Relaxed structures: Zn0.375Cd0.625Se/ZnSe0.5Te0.5 on InP(001)

Each layer is strained to the substrate's lattice, and an alloy is one quasirandom cell.

A superlattice of the two layers (Cd15Se38Te10Zn33), relaxed in r2SCAN:
96
Lattice="8.3226 0 0 0 8.3226 0 0 0 35.5453" pbc="T T T"
Zn 8.3 0.078 0.7
Cd 0.001 4.132 0.683
Cd 4.18 0.121 0.828
Cd 4.161 4.032 0.79
Se 1.931 0.138 2.217
Se 6.393 0.134 2.254
Se 2.05 4.037 2.355
Se 6.274 4.033 2.358
Cd 2.033 6.293 3.725
Cd 6.293 6.277 3.739
Zn 2.017 2.046 3.785
Zn 6.309 2.051 3.8
Se 4.16 1.955 5.082
Se 0.006 2.08 5.249
Se 4.16 6.345 5.263
Se 0.006 6.237 5.398
Zn 4.164 0.034 6.638
Zn 0.003 0.029 6.66
Zn 0.006 4.129 6.677
Cd 4.165 4.1 6.657
Se 2.086 0.011 7.996
Se 6.243 0.011 7.998
Se 1.969 4.16 8.135
Se 6.363 4.159 8.137
Cd 2.031 2.035 9.68
Cd 6.3 2.033 9.687
Cd 2.032 6.298 9.697
Cd 6.297 6.298 9.702
Se 4.162 2.079 11.206
Se 4.161 6.24 11.261
Se 0.009 1.956 11.366
Se 0.007 6.371 11.422
Cd 4.149 0.028 12.848
Cd 4.157 4.129 12.847
Zn 0.02 0.036 12.891
Cd 0.003 4.135 12.856
Se 6.34 0.114 14.33
Se 1.989 0.101 14.38
Se 2.086 4.05 14.476
Se 6.235 4.06 14.464
Zn 6.237 2.043 15.864
Zn 2.08 2.052 15.903
Cd 2.063 6.262 15.908
Cd 6.26 6.296 15.861
Se 4.177 2.034 17.272
Se 8.301 2.054 17.261
Se 4.181 6.269 17.472
Se 8.302 6.258 17.507
Zn 4.246 4.111 18.681
Zn 8.236 4.081 18.679
Zn 4.16 0.038 18.778
Zn 8.308 0.072 18.752
Se 2.06 0.041 20.128
Se 6.25 0.036 20.126
Se 6.248 4.109 20.127
Te 2.071 4.116 20.153
Zn 6.316 6.242 21.431
Zn 6.252 2.061 21.546
Zn 1.995 6.346 21.537
Zn 2.08 1.972 21.652
Se 8.283 6.28 22.93
Se 4.199 2.025 22.957
Se 8.29 2.047 22.958
Te 4.19 6.26 22.972
Zn 8.305 4.171 24.258
Zn 8.232 0.003 24.368
Zn 4.165 4.029 24.368
Zn 4.262 0.09 24.48
Te 2.053 0.023 25.901
Se 6.28 0.046 25.888
Te 2.042 4.112 25.884
Te 6.27 4.136 25.895
Zn 6.251 6.362 27.301
Zn 6.332 1.988 27.42
Zn 2.098 6.221 27.414
Zn 1.963 2.069 27.531
Se 8.274 2.045 28.946
Te 4.208 6.274 28.943
Te 8.295 6.269 28.92
Te 4.186 2.068 28.955
Zn 8.218 4.069 30.35
Zn 8.306 0.084 30.449
Zn 4.296 4.177 30.5
Zn 4.153 0.009 30.562
Se 2.033 0.024 31.86
Se 6.274 0.018 31.868
Se 6.312 4.147 31.912
Te 2.036 4.155 31.862
Zn 6.374 6.272 33.24
Zn 2.057 1.99 33.337
Zn 6.268 2.054 33.276
Zn 1.942 6.35 33.3
Se 4.179 2.058 34.589
Se 8.307 1.98 34.69
Te 4.175 6.255 34.678
Se 8.303 6.374 34.786
